Relaxed structures from a DFT study of the reaction O-H* + Si2H6 → O-SiH2(SiH3)* + H2 (first ligand exchange) on α-cristobalite SiO2(101) with 4.9 single silanols per nm²

They can include metastable forms, forms that only their symmetry keeps from distorting, and reference structures, such as a clean host or a free molecule. Many lattices were held, and may come from another functional. Learned potentials proposed many of the starting structures, and made any amorphous part.

A slab (22 H, 64 O and 34 Si atoms), relaxed in r2SCAN+rVV10 with the first 40 atoms held:
120
Lattice="12.8567 0 0 -2.0524 12.6918 0 0 0 27.5" pbc="T T F"
H 7.08 2.814 6
H 3.353 5.987 6
H -0.375 9.16 6
H 8.755 12.333 6
H 1.73 0.184 6.474
H 10.859 3.357 6.474
H 7.132 6.53 6.474
H 3.405 9.703 6.474
O 5.86 1.102 7.332
O 2.133 4.275 7.332
O 11.262 7.448 7.332
O 7.535 10.621 7.332
Si 6.589 2.542 7.355
Si 2.862 5.715 7.355
Si -0.866 8.888 7.355
Si 8.264 12.061 7.355
Si 2.254 0.294 7.843
O 9.266 0.518 7.774
Si 11.383 3.467 7.843
O 5.539 3.691 7.774
Si 7.656 6.64 7.843
O 1.812 6.864 7.774
Si 3.929 9.813 7.843
O 10.942 10.037 7.774
O 0 2.816 7.898
O 9.129 5.989 7.898
O 5.402 9.162 7.898
O 1.675 12.335 7.898
Si 5.232 0.017 8.345
O 2.383 1.84 8.29
Si 1.505 3.19 8.345
O 11.512 5.013 8.29
Si 10.634 6.363 8.345
O 7.785 8.186 8.29
Si 6.907 9.536 8.345
O 4.058 11.358 8.29
O 7.806 2.577 8.414
O 4.078 5.75 8.414
O 0.351 8.923 8.414
O 9.48 12.096 8.414
Si 10.774 11.238 8.849
Si 9.107 1.719 8.852
O 10.41 2.676 8.866
Si 5.379 4.893 8.854
O 6.682 5.848 8.866
Si 1.65 8.066 8.858
O 2.954 9.02 8.866
O -0.773 12.186 8.869
O 5.262 0.625 9.842
O 1.535 3.816 9.832
O 10.671 7.01 9.82
O 6.933 10.178 9.822
O 8.922 1.146 10.349
O 10.505 10.676 10.338
O 5.194 4.322 10.356
O 1.453 7.512 10.365
O 0.122 2.095 11.234
O 9.236 5.308 11.204
O 5.491 8.496 11.228
Si 4.622 0.368 11.299
Si 0.878 3.529 11.273
Si 10.005 6.733 11.257
Si 6.273 9.916 11.266
O 1.751 11.659 11.277
O 3.613 1.586 11.641
O -0.156 4.718 11.626
O 8.97 7.919 11.606
O 5.253 11.117 11.612
Si 9.414 1.346 11.88
Si 5.689 4.531 11.886
Si 1.928 7.685 11.907
O -0.346 10.164 11.945
Si 11.04 10.816 11.856
O 10.884 0.715 12.105
O 7.163 3.92 12.118
O 3.411 7.087 12.115
O 9.546 2.91 12.266
O 5.79 6.092 12.279
O -1.655 12.369 12.302
O 5.773 0.363 12.435
Si 12.43 1.069 12.373
O 2.037 3.539 12.404
Si 8.713 4.289 12.36
O 11.169 6.742 12.381
Si 4.954 7.472 12.372
O 2.017 9.238 12.355
O 7.441 9.925 12.383
Si 1.154 10.6 12.357
O 8.359 0.583 12.829
Si 3.388 2.73 12.766
O 4.651 3.733 12.842
Si -0.382 5.864 12.752
O 0.899 6.847 12.836
Si 8.742 9.042 12.754
O 10.026 10.025 12.838
Si 5.076 12.229 12.785
O -0.228 1.771 13.834
O 8.932 5.001 13.811
O 5.136 8.175 13.829
O 1.241 11.237 13.85
H 0.911 12.134 13.971
H 0.656 1.717 14.218
O 3.065 2.035 14.207
H 9.835 4.958 14.16
O -0.751 5.161 14.176
H 6.04 8.216 14.175
O 8.386 8.319 14.168
O 4.978 11.52 14.235
H -0.391 4.282 14.341
H 8.697 7.414 14.292
H 4.701 10.595 14.259
H 3.805 1.75 14.762
H 4.972 0.562 15.358
H 3.154 9.586 15.529
H 1.086 10.21 16.631
Si 2.561 10.341 16.658
Si 3.183 12.593 16.667
H 6.665 0.102 16.993
H 4.416 0.621 17.68
H 3.058 9.746 17.927

A slab (22 H, 64 O and 34 Si atoms), relaxed in r2SCAN+rVV10 with the first 40 atoms held:
120
Lattice="12.8567 0 0 -2.0524 12.6918 0 0 0 27.5" pbc="T T F"
H 7.08 2.814 6
H 3.353 5.987 6
H -0.375 9.16 6
H 8.755 12.333 6
H 1.73 0.184 6.474
H 10.859 3.357 6.474
H 7.132 6.53 6.474
H 3.405 9.703 6.474
O 5.86 1.102 7.332
O 2.133 4.275 7.332
O 11.262 7.448 7.332
O 7.535 10.621 7.332
Si 6.589 2.542 7.355
Si 2.862 5.715 7.355
Si -0.866 8.888 7.355
Si 8.264 12.061 7.355
Si 2.254 0.294 7.843
O 9.266 0.518 7.774
Si 11.383 3.467 7.843
O 5.539 3.691 7.774
Si 7.656 6.64 7.843
O 1.812 6.864 7.774
Si 3.929 9.813 7.843
O 10.942 10.037 7.774
O 0 2.816 7.898
O 9.129 5.989 7.898
O 5.402 9.162 7.898
O 1.675 12.335 7.898
Si 5.232 0.017 8.345
O 2.383 1.84 8.29
Si 1.505 3.19 8.345
O 11.512 5.013 8.29
Si 10.634 6.363 8.345
O 7.785 8.186 8.29
Si 6.907 9.536 8.345
O 4.058 11.358 8.29
O 7.806 2.577 8.414
O 4.078 5.75 8.414
O 0.351 8.923 8.414
O 9.48 12.096 8.414
Si 9.107 1.72 8.852
O 10.409 2.675 8.866
Si 5.38 4.894 8.852
O 6.682 5.849 8.865
Si 1.65 8.064 8.853
O 2.951 9.022 8.867
Si 10.776 11.238 8.852
O -0.772 12.188 8.868
O 5.233 0.619 9.847
O 1.535 3.829 9.825
O 10.67 7.012 9.819
O 6.936 10.187 9.819
O 1.461 7.468 10.344
O 10.54 10.676 10.348
O 8.912 1.151 10.351
O 5.2 4.328 10.355
O 0.116 2.127 11.231
O 9.224 5.33 11.216
O 5.452 8.532 11.208
Si 4.599 0.417 11.319
Si 0.87 3.562 11.265
Si 10 6.751 11.258
Si 6.257 9.938 11.255
O 1.716 11.717 11.353
O -0.171 4.753 11.598
O 8.97 7.947 11.593
O 5.251 11.151 11.597
O 3.62 1.658 11.653
Si 9.407 1.36 11.88
Si 5.69 4.561 11.882
Si 1.935 7.672 11.88
Si 11.04 10.844 11.879
O -0.352 10.193 12.041
O 10.88 0.738 12.095
O 7.156 3.937 12.134
O 3.416 7.081 12.127
O 5.818 6.131 12.244
O 9.534 2.924 12.264
O 2.034 9.24 12.251
O -1.669 12.4 12.3
O 5.776 0.42 12.43
Si 12.424 1.102 12.369
O 2.023 3.605 12.397
Si 8.706 4.305 12.368
O 11.16 6.766 12.386
Si 4.956 7.492 12.356
O 7.414 9.931 12.386
Si 1.171 10.598 12.388
Si -0.387 5.884 12.741
Si 8.729 9.062 12.746
O 8.362 0.587 12.837
Si 3.372 2.799 12.779
O 4.635 3.808 12.847
O 0.894 6.871 12.828
O 10 10.059 12.842
Si 5.058 12.257 12.77
O -0.239 1.817 13.823
O 8.937 5.009 13.822
O 5.176 8.197 13.812
O 1.314 11.164 13.892
H 0.618 1.683 14.249
O 3.042 2.157 14.233
H 9.844 4.964 14.162
O -0.744 5.165 14.159
H 6.082 8.163 14.156
O 8.374 8.326 14.156
H 4.954 10.561 14.224
O 4.857 11.522 14.204
H -0.382 4.283 14.307
H 8.71 7.43 14.282
H 3.756 1.711 14.708
H 2.887 9.581 15.162
H -0.678 12.419 15.237
Si 1.883 10.656 15.359
H 5.198 0.873 15.495
H -0.924 12.661 15.898
H 0.751 10.084 16.131
Si 2.805 12.497 16.479
H 4.036 12.14 17.221
H 3.879 0.39 17.433

A slab (22 H, 64 O and 34 Si atoms), relaxed in r2SCAN+rVV10 with the first 40 atoms held:
120
Lattice="12.8567 0 0 -2.0524 12.6918 0 0 0 27.5" pbc="T T F"
H 7.08 2.814 6
H 3.353 5.987 6
H -0.375 9.16 6
H 8.755 12.333 6
H 1.73 0.184 6.474
H 10.859 3.357 6.474
H 7.132 6.53 6.474
H 3.405 9.703 6.474
O 5.86 1.102 7.332
O 2.133 4.275 7.332
O 11.262 7.448 7.332
O 7.535 10.621 7.332
Si 6.589 2.542 7.355
Si 2.862 5.715 7.355
Si -0.866 8.888 7.355
Si 8.264 12.061 7.355
Si 2.254 0.295 7.843
O 9.267 0.518 7.773
Si 11.383 3.467 7.843
O 5.539 3.691 7.773
Si 7.656 6.64 7.843
O 1.812 6.864 7.773
Si 3.929 9.813 7.843
O 10.941 10.037 7.773
O 0 2.816 7.898
O 9.129 5.989 7.898
O 5.402 9.162 7.898
O 1.675 12.335 7.898
Si 5.232 0.017 8.345
O 2.383 1.84 8.29
Si 1.505 3.19 8.345
O 11.512 5.013 8.29
Si 10.634 6.363 8.345
O 7.785 8.186 8.29
Si 6.907 9.536 8.345
O 4.058 11.358 8.29
O 7.806 2.577 8.414
O 4.078 5.75 8.414
O 0.351 8.923 8.414
O 9.481 12.096 8.414
Si 9.106 1.719 8.854
O 10.408 2.676 8.866
Si 5.379 4.892 8.853
O 6.681 5.849 8.865
Si 1.652 8.064 8.854
O 2.953 9.023 8.865
Si 10.78 11.238 8.853
O -0.775 12.194 8.865
O 5.25 0.664 9.821
O 1.51 3.831 9.826
O 10.652 7.006 9.824
O 6.921 10.18 9.823
O 10.585 10.659 10.35
O 8.914 1.146 10.354
O 5.188 4.318 10.351
O 1.475 7.481 10.352
O 9.175 5.361 11.242
O 5.437 8.538 11.241
O 1.7 11.721 11.227
Si 4.557 0.435 11.255
O 0.028 2.199 11.257
Si 0.83 3.608 11.268
Si 9.964 6.776 11.259
Si 6.234 9.951 11.26
O 3.548 1.653 11.578
O -0.17 4.833 11.601
O 8.949 7.992 11.576
O 5.222 11.167 11.582
Si 9.37 1.367 11.895
Si 5.648 4.541 11.889
Si 1.925 7.727 11.891
Si 11.045 10.885 11.888
O 10.838 0.756 12.163
O 7.118 3.937 12.156
O 5.763 6.112 12.25
O 3.389 7.118 12.195
O 2.044 9.302 12.219
O -0.342 10.278 12.153
O -1.693 12.455 12.243
O 9.491 2.936 12.258
O 5.71 0.448 12.392
Si 12.386 1.141 12.39
O 1.991 3.623 12.395
Si 8.666 4.317 12.384
O 11.117 6.805 12.396
Si 4.944 7.494 12.388
O 7.391 9.969 12.392
Si 1.205 10.672 12.368
Si 3.317 2.762 12.739
Si -0.409 5.956 12.749
Si 8.716 9.105 12.734
Si 4.984 12.28 12.74
O 8.304 0.59 12.834
O 4.588 3.758 12.828
O 0.855 6.962 12.836
O 9.984 10.104 12.832
O 8.904 5.001 13.845
O 5.21 8.175 13.848
O 1.448 11.349 13.831
O -0.23 1.799 13.859
O 8.36 8.368 14.144
H 0.68 1.764 14.188
O 2.977 2.03 14.154
H 9.809 4.948 14.186
O -0.76 5.251 14.174
H 6.126 8.135 14.164
H 2.35 11.279 14.178
O 4.632 11.547 14.152
H 3.37 1.164 14.316
H 8.755 7.504 14.31
H 5.029 10.686 14.326
H -0.284 4.449 14.413
H 2.476 8.662 14.836
H 2.201 5.05 14.896
H 4.557 5.507 15.113
Si 3.233 5.685 15.755
Si 2.741 7.941 16.103
H 3.874 8.607 16.796
H 1.537 8.056 16.965
H 3.243 4.981 17.063

A slab (22 H, 64 O and 34 Si atoms), relaxed in r2SCAN+rVV10 with the first 40 atoms held:
120
Lattice="12.8567 0 0 -2.0524 12.6918 0 0 0 27.5" pbc="T T F"
H 7.08 2.814 6
H 3.353 5.987 6
H -0.375 9.16 6
H 8.755 12.333 6
H 1.73 0.184 6.474
H 10.859 3.357 6.474
H 7.132 6.53 6.474
H 3.405 9.703 6.474
O 5.86 1.102 7.332
O 2.133 4.275 7.332
O 11.262 7.448 7.332
O 7.535 10.621 7.332
Si 6.589 2.542 7.355
Si 2.862 5.715 7.355
Si -0.866 8.888 7.355
Si 8.264 12.061 7.355
Si 2.254 0.295 7.843
O 9.267 0.518 7.773
Si 11.383 3.467 7.843
O 5.539 3.691 7.773
Si 7.656 6.64 7.843
O 1.812 6.864 7.773
Si 3.929 9.813 7.843
O 10.941 10.037 7.773
O 0 2.816 7.898
O 9.129 5.989 7.898
O 5.402 9.162 7.898
O 1.675 12.335 7.898
Si 5.232 0.017 8.345
O 2.383 1.84 8.29
Si 1.505 3.19 8.345
O 11.512 5.013 8.29
Si 10.634 6.363 8.345
O 7.785 8.186 8.29
Si 6.907 9.536 8.345
O 4.058 11.358 8.29
O 7.806 2.577 8.414
O 4.078 5.75 8.414
O 0.351 8.923 8.414
O 9.481 12.096 8.414
Si 9.105 1.719 8.855
O 10.407 2.676 8.865
Si 5.379 4.893 8.853
O 6.681 5.849 8.866
Si 1.653 8.065 8.853
O 2.953 9.023 8.865
Si 10.78 11.238 8.853
O -0.775 12.194 8.865
O 5.251 0.663 9.822
O 1.508 3.83 9.827
O 10.649 7.007 9.823
O 6.921 10.179 9.823
O 10.583 10.658 10.349
O 8.912 1.145 10.353
O 5.188 4.322 10.353
O 1.477 7.481 10.351
O 9.17 5.36 11.238
O 5.432 8.538 11.239
O 1.689 11.728 11.226
Si 4.555 0.437 11.255
O 0.023 2.201 11.26
Si 0.827 3.608 11.27
Si 9.958 6.776 11.257
Si 6.23 9.951 11.257
O 3.55 1.66 11.575
O -0.168 4.837 11.6
O 8.942 7.992 11.575
O 5.219 11.169 11.575
Si 9.365 1.366 11.895
Si 5.645 4.546 11.892
Si 1.922 7.732 11.89
Si 11.039 10.884 11.889
O 10.832 0.756 12.167
O 7.114 3.943 12.162
O 3.384 7.125 12.203
O 2.04 9.309 12.21
O -0.348 10.278 12.155
O -1.701 12.454 12.242
O 9.484 2.935 12.257
O 5.757 6.116 12.255
O 5.705 0.444 12.395
Si 12.381 1.141 12.392
O 1.989 3.623 12.397
Si 8.664 4.319 12.384
O 11.111 6.805 12.393
Si 4.94 7.501 12.392
O 7.384 9.969 12.392
Si 1.199 10.676 12.366
Si 3.316 2.764 12.74
Si -0.413 5.96 12.746
Si 8.708 9.104 12.734
Si 4.98 12.275 12.739
O 8.297 0.589 12.833
O 4.584 3.763 12.831
O 0.849 6.97 12.834
O 9.978 10.102 12.831
O 8.912 5.006 13.842
O 5.212 8.192 13.846
O 1.445 11.351 13.829
O -0.233 1.797 13.862
O 8.35 8.365 14.143
O 4.632 11.533 14.146
H 0.679 1.769 14.187
O 2.977 2.026 14.153
H 9.82 4.952 14.176
O -0.77 5.259 14.172
H 6.131 8.153 14.155
H 2.347 11.28 14.174
H 3.37 1.16 14.312
H 8.749 7.504 14.312
H 5.017 10.663 14.306
H -0.264 4.482 14.436
H 2.444 8.654 14.791
H 2.122 4.975 14.94
H 4.451 5.566 15.083
Si 3.139 5.683 15.76
Si 2.552 7.92 16.073
H 1.246 8.008 16.772
H 3.58 8.594 16.908
H 3.22 5.002 17.077

A slab (22 H, 64 O and 34 Si atoms), relaxed in r2SCAN+rVV10 with the first 40 atoms held:
120
Lattice="12.8567 0 0 -2.0524 12.6918 0 0 0 27.5" pbc="T T F"
H 7.08 2.814 6
H 3.353 5.987 6
H -0.375 9.16 6
H 8.755 12.333 6
H 1.73 0.184 6.474
H 10.859 3.357 6.474
H 7.132 6.53 6.474
H 3.405 9.703 6.474
O 5.86 1.102 7.332
O 2.133 4.275 7.332
O 11.262 7.448 7.332
O 7.535 10.621 7.332
Si 6.589 2.542 7.355
Si 2.862 5.715 7.355
Si -0.866 8.888 7.355
Si 8.264 12.061 7.355
Si 2.254 0.295 7.843
O 9.267 0.518 7.773
Si 11.383 3.467 7.843
O 5.539 3.691 7.773
Si 7.656 6.64 7.843
O 1.812 6.864 7.773
Si 3.929 9.813 7.843
O 10.941 10.037 7.773
O 0 2.816 7.898
O 9.129 5.989 7.898
O 5.402 9.162 7.898
O 1.675 12.335 7.898
Si 5.232 0.017 8.345
O 2.383 1.84 8.29
Si 1.505 3.19 8.345
O 11.512 5.013 8.29
Si 10.634 6.363 8.345
O 7.785 8.186 8.29
Si 6.907 9.536 8.345
O 4.058 11.358 8.29
O 7.806 2.577 8.414
O 4.078 5.75 8.414
O 0.351 8.923 8.414
O 9.481 12.096 8.414
Si 9.106 1.719 8.854
O 10.408 2.676 8.865
Si 5.378 4.892 8.854
O 6.681 5.848 8.865
Si 1.651 8.065 8.853
O 2.953 9.022 8.865
Si 10.781 11.238 8.852
O -0.774 12.194 8.865
O 5.248 0.665 9.822
O 1.521 3.833 9.824
O 10.648 7.004 9.825
O 6.922 10.179 9.824
O 10.59 10.653 10.347
O 8.914 1.143 10.352
O 5.187 4.318 10.353
O 1.46 7.488 10.351
O 0.023 2.205 11.241
O 9.166 5.367 11.248
O 5.441 8.536 11.241
O 1.714 11.713 11.232
Si 4.56 0.435 11.258
Si 0.831 3.61 11.26
Si 9.962 6.779 11.263
Si 6.236 9.949 11.261
O 3.55 1.651 11.586
O -0.171 4.836 11.58
O 8.955 8 11.585
O 5.224 11.166 11.583
Si 9.371 1.368 11.892
Si 5.645 4.542 11.893
Si 1.92 7.717 11.889
Si 11.05 10.891 11.883
O 10.84 0.761 12.164
O 7.113 3.935 12.163
O 3.388 7.108 12.161
O 2.041 9.288 12.241
O -0.337 10.285 12.155
O -1.688 12.466 12.217
O 9.488 2.938 12.25
O 5.763 6.111 12.255
O 5.715 0.452 12.393
Si 12.389 1.147 12.377
O 1.984 3.622 12.396
Si 8.662 4.317 12.386
O 11.117 6.801 12.398
Si 4.936 7.491 12.384
O 7.391 9.971 12.395
Si 1.212 10.666 12.371
Si 3.312 2.764 12.743
Si -0.41 5.944 12.741
Si 8.721 9.116 12.74
Si 4.988 12.28 12.739
O 8.308 0.588 12.834
O 4.581 3.764 12.835
O 0.855 6.948 12.837
O 9.987 10.119 12.83
O -0.214 1.812 13.843
O 8.906 4.99 13.85
O 5.178 8.174 13.844
O 1.461 11.343 13.834
H 0.694 1.753 14.174
O 2.957 2.04 14.158
H 9.816 4.947 14.179
O -0.759 5.209 14.153
H 6.087 8.127 14.178
O 8.374 8.393 14.158
H 2.375 11.321 14.157
O 4.629 11.549 14.151
H -0.344 4.357 14.333
H 5.028 10.689 14.326
H 3.407 1.215 14.375
H 8.801 7.551 14.353
H -1.383 11.74 14.913
H -0.467 9.517 15.224
Si -0.972 10.727 15.917
H 1.77 12.232 16.582
H 10.688 10.348 16.711
Si 0.633 11.649 17.342
H 2.075 0.043 18.152
H 1.173 10.624 18.27

A slab (22 H, 64 O and 34 Si atoms), relaxed in r2SCAN+rVV10 with the first 40 atoms held:
120
Lattice="12.8567 0 0 -2.0524 12.6918 0 0 0 27.5" pbc="T T F"
H 7.08 2.814 6
H 3.353 5.987 6
H -0.375 9.16 6
H 8.755 12.333 6
H 1.73 0.184 6.474
H 10.859 3.357 6.474
H 7.132 6.53 6.474
H 3.405 9.703 6.474
O 5.86 1.102 7.332
O 2.133 4.275 7.332
O 11.262 7.448 7.332
O 7.535 10.621 7.332
Si 6.589 2.542 7.355
Si 2.862 5.715 7.355
Si -0.866 8.888 7.355
Si 8.264 12.061 7.355
Si 2.254 0.294 7.843
O 9.266 0.518 7.774
Si 11.383 3.467 7.843
O 5.539 3.691 7.774
Si 7.656 6.64 7.843
O 1.812 6.864 7.774
Si 3.929 9.813 7.843
O 10.942 10.037 7.774
O 0 2.816 7.898
O 9.129 5.989 7.898
O 5.402 9.162 7.898
O 1.675 12.335 7.898
Si 5.232 0.017 8.345
O 2.383 1.84 8.29
Si 1.505 3.19 8.345
O 11.512 5.013 8.29
Si 10.634 6.363 8.345
O 7.785 8.186 8.29
Si 6.907 9.536 8.345
O 4.058 11.358 8.29
O 7.806 2.577 8.414
O 4.078 5.75 8.414
O 0.351 8.923 8.414
O 9.48 12.096 8.414
Si 9.107 1.719 8.851
O 10.407 2.677 8.865
Si 5.379 4.893 8.852
O 6.68 5.849 8.866
Si 1.651 8.065 8.854
O 2.953 9.022 8.866
Si 10.781 11.238 8.854
O -0.774 12.195 8.866
O 5.236 0.663 9.823
O 1.524 3.837 9.822
O 10.648 7.007 9.824
O 6.915 10.182 9.824
O 8.927 1.13 10.346
O 5.19 4.312 10.348
O 1.462 7.483 10.35
O 10.591 10.663 10.353
O 0.033 2.204 11.239
Si 4.551 0.443 11.263
Si 0.831 3.614 11.256
O 9.149 5.394 11.257
Si 9.962 6.794 11.264
O 5.43 8.557 11.255
Si 6.233 9.964 11.266
O 1.703 11.724 11.256
O 3.551 1.668 11.591
O -0.177 4.837 11.569
O 8.966 8.024 11.584
O 5.231 11.189 11.595
Si 9.388 1.381 11.879
Si 5.65 4.551 11.884
Si 1.921 7.714 11.889
Si 11.053 10.897 11.891
O 10.851 0.773 12.175
O 9.502 2.957 12.201
O 7.113 3.935 12.163
O 5.774 6.123 12.225
O 3.389 7.107 12.164
O 2.038 9.287 12.232
O -0.34 10.281 12.166
O -1.68 12.468 12.236
O 5.715 0.466 12.388
Si 12.403 1.154 12.384
O 1.981 3.635 12.395
Si 8.662 4.322 12.379
O 11.118 6.805 12.399
Si 4.937 7.495 12.386
O 7.392 9.987 12.397
Si 1.21 10.663 12.389
Si 3.315 2.788 12.743
Si -0.412 5.94 12.736
Si 8.721 9.132 12.743
Si 4.994 12.313 12.739
O 8.317 0.621 12.827
O 4.58 3.791 12.831
O 0.856 6.941 12.834
O 9.985 10.135 12.841
O -0.192 1.826 13.845
O 8.908 4.955 13.86
O 5.185 8.145 13.857
O 1.457 11.313 13.86
O -0.765 5.196 14.142
H 0.722 1.778 14.166
O 2.96 2.083 14.168
H 9.824 4.922 14.175
H 6.1 8.118 14.174
O 8.362 8.405 14.157
H 2.369 11.287 14.182
O 4.645 11.621 14.173
H -0.356 4.34 14.317
H 3.479 1.321 14.445
H 8.805 7.576 14.368
H 5.141 10.839 14.435
H 6.359 2.13 14.522
H 9.959 2.216 14.978
H 9.252 0.014 15.671
Si 6.915 2.186 15.897
Si 9.135 1.465 15.959
H 6.824 3.587 16.381
H 6.074 1.332 16.776
H 9.69 1.718 17.315

A slab (16 H, 64 O and 32 Si atoms), relaxed in r2SCAN+rVV10 with the first 40 atoms held:
112
Lattice="12.8567 0 0 -2.0524 12.6918 0 0 0 27.5" pbc="T T F"
H 7.08 2.814 6
H 3.353 5.987 6
H -0.375 9.16 6
H 8.755 12.333 6
H 1.73 0.184 6.474
H 10.859 3.357 6.474
H 7.132 6.53 6.474
H 3.405 9.703 6.474
O 5.86 1.102 7.332
O 2.133 4.275 7.332
O 11.262 7.448 7.332
O 7.535 10.621 7.332
Si 6.589 2.542 7.355
Si 2.862 5.715 7.355
Si -0.866 8.888 7.355
Si 8.264 12.061 7.355
Si 2.254 0.294 7.843
O 9.266 0.518 7.774
Si 11.383 3.467 7.843
O 5.539 3.691 7.774
Si 7.656 6.64 7.843
O 1.812 6.864 7.774
Si 3.929 9.813 7.843
O 10.942 10.037 7.774
O 0 2.816 7.898
O 9.129 5.989 7.898
O 5.402 9.162 7.898
O 1.675 12.335 7.898
Si 5.232 0.017 8.345
O 2.383 1.84 8.29
Si 1.505 3.19 8.345
O 11.512 5.013 8.29
Si 10.634 6.363 8.345
O 7.785 8.186 8.29
Si 6.907 9.536 8.345
O 4.058 11.358 8.29
O 7.806 2.577 8.414
O 4.078 5.75 8.414
O 0.351 8.923 8.414
O 9.48 12.096 8.414
Si 9.106 1.72 8.85
O 10.41 2.674 8.866
Si 5.379 4.893 8.851
O 6.681 5.849 8.866
Si 1.649 8.065 8.857
O 2.954 9.02 8.867
Si 10.777 11.239 8.853
O -0.773 12.19 8.868
O 5.262 0.636 9.835
O 1.547 3.813 9.834
O 10.672 7.012 9.819
O 6.912 10.174 9.828
O 8.905 1.15 10.346
O 5.198 4.31 10.348
O 1.444 7.499 10.357
O 10.544 10.682 10.351
O 0.112 2.107 11.226
O 9.224 5.325 11.205
Si 4.614 0.379 11.285
Si 0.884 3.531 11.272
Si 10.005 6.744 11.258
O 5.472 8.524 11.275
Si 6.265 9.938 11.287
O 1.756 11.664 11.275
O 3.587 1.59 11.612
O -0.144 4.726 11.616
O 8.981 7.94 11.605
O 5.26 11.151 11.641
Si 9.41 1.358 11.871
Si 5.697 4.535 11.873
Si 1.929 7.672 11.896
Si 11.058 10.836 11.878
O -0.327 10.199 12.022
O 10.875 0.713 12.074
O 7.166 3.917 12.12
O 3.405 7.055 12.094
O 9.558 2.923 12.249
O 5.799 6.098 12.248
O 2.034 9.228 12.323
O -1.657 12.394 12.317
O 5.762 0.401 12.42
Si 12.413 1.083 12.36
O 2.035 3.524 12.416
Si 8.714 4.295 12.355
O 11.168 6.74 12.382
Si 4.938 7.462 12.384
O 7.448 9.941 12.387
Si 1.197 10.605 12.375
Si 3.402 2.726 12.746
Si -0.38 5.864 12.749
O 8.363 0.612 12.84
O 4.651 3.745 12.831
O 0.895 6.854 12.838
Si 8.75 9.059 12.758
O 10.031 10.046 12.845
Si 5.065 12.277 12.799
O -0.277 1.808 13.817
O 8.934 4.997 13.812
O 5.07 8.092 13.872
O 1.393 11.216 13.868
H 1.207 12.151 14.013
O 3.192 1.971 14.185
H 9.84 4.968 14.154
O -0.739 5.138 14.165
H 5.959 8.276 14.201
O 8.411 8.334 14.172
H 0.551 1.644 14.282
H -0.438 4.227 14.271
H 8.69 7.417 14.278
O 4.955 11.634 14.276
H 4.265 10.98 14.427
H 3.827 2.169 14.878

A slab (20 H, 64 O and 34 Si atoms), relaxed in r2SCAN+rVV10 with the first 40 atoms held:
118
Lattice="12.8567 0 0 -2.0524 12.6918 0 0 0 27.5" pbc="T T F"
H 7.08 2.814 6
H 3.353 5.987 6
H -0.375 9.16 6
H 8.755 12.333 6
H 1.73 0.184 6.474
H 10.859 3.357 6.474
H 7.132 6.53 6.474
H 3.405 9.703 6.474
O 5.86 1.102 7.332
O 2.133 4.275 7.332
O 11.262 7.448 7.332
O 7.535 10.621 7.332
Si 6.589 2.542 7.355
Si 2.862 5.715 7.355
Si -0.866 8.888 7.355
Si 8.264 12.061 7.355
Si 2.254 0.295 7.843
O 9.267 0.518 7.773
Si 11.383 3.467 7.843
O 5.539 3.691 7.773
Si 7.656 6.64 7.843
O 1.812 6.864 7.773
Si 3.929 9.813 7.843
O 10.941 10.037 7.773
O 0 2.816 7.898
O 9.129 5.989 7.898
O 5.402 9.162 7.898
O 1.675 12.335 7.898
Si 5.232 0.017 8.345
O 2.383 1.84 8.29
Si 1.505 3.19 8.345
O 11.512 5.013 8.29
Si 10.634 6.363 8.345
O 7.785 8.186 8.29
Si 6.907 9.536 8.345
O 4.058 11.358 8.29
O 7.806 2.577 8.414
O 4.078 5.75 8.414
O 0.351 8.923 8.414
O 9.481 12.096 8.414
Si 10.776 11.238 8.848
Si 9.107 1.72 8.854
O 10.409 2.676 8.864
Si 5.379 4.893 8.853
O 6.682 5.848 8.865
Si 1.65 8.065 8.853
O 2.953 9.021 8.867
O -0.772 12.188 8.868
O 5.252 0.631 9.84
O 1.532 3.826 9.827
O 10.671 7.011 9.819
O 6.928 10.178 9.824
O 10.529 10.661 10.335
O 8.928 1.149 10.354
O 5.193 4.327 10.356
O 1.451 7.486 10.35
O 0.12 2.121 11.239
O 9.225 5.321 11.208
O 5.472 8.51 11.229
Si 4.614 0.396 11.302
Si 0.873 3.556 11.27
Si 9.999 6.743 11.255
Si 6.265 9.925 11.269
O 1.747 11.684 11.291
O 3.609 1.617 11.64
O -0.166 4.745 11.613
O 8.967 7.935 11.596
O 5.251 11.129 11.622
Si 9.412 1.357 11.888
Si 5.682 4.541 11.887
Si 1.929 7.675 11.887
Si 11.042 10.831 11.858
O -0.344 10.182 12.002
O 10.885 0.742 12.127
O 7.154 3.928 12.124
O 3.408 7.077 12.112
O 9.535 2.923 12.27
O 5.796 6.106 12.274
O 2.028 9.237 12.293
O -1.663 12.386 12.274
O 5.775 0.4 12.426
Si 12.437 1.089 12.377
O 2.034 3.593 12.396
Si 8.702 4.301 12.363
O 11.159 6.758 12.384
Si 4.947 7.477 12.369
O 7.429 9.923 12.391
Si 1.174 10.606 12.351
Si -0.389 5.881 12.749
O 8.359 0.587 12.834
Si 3.369 2.758 12.765
O 4.636 3.758 12.843
O 0.893 6.866 12.833
Si 8.741 9.05 12.751
O 10.017 10.045 12.833
Si 5.062 12.246 12.788
O -0.187 1.774 13.839
O 8.925 5.018 13.813
O 5.128 8.18 13.83
O 1.297 11.259 13.824
H 0.718 1.73 14.181
O 3.016 2.086 14.207
H 9.827 4.965 14.165
O -0.751 5.174 14.172
H 6.027 8.181 14.189
O 8.411 8.319 14.167
O 4.892 11.55 14.237
H -0.377 4.302 14.341
H 8.712 7.407 14.27
H 4.813 10.59 14.268
H 3.61 1.409 14.546
H -0.89 8.472 14.79
Si 1.319 10.668 15.372
H 2.499 9.781 15.545
Si -0.674 9.518 15.821
H 11.036 10.459 15.805
H 1.479 11.845 16.261
H -0.588 8.874 17.157
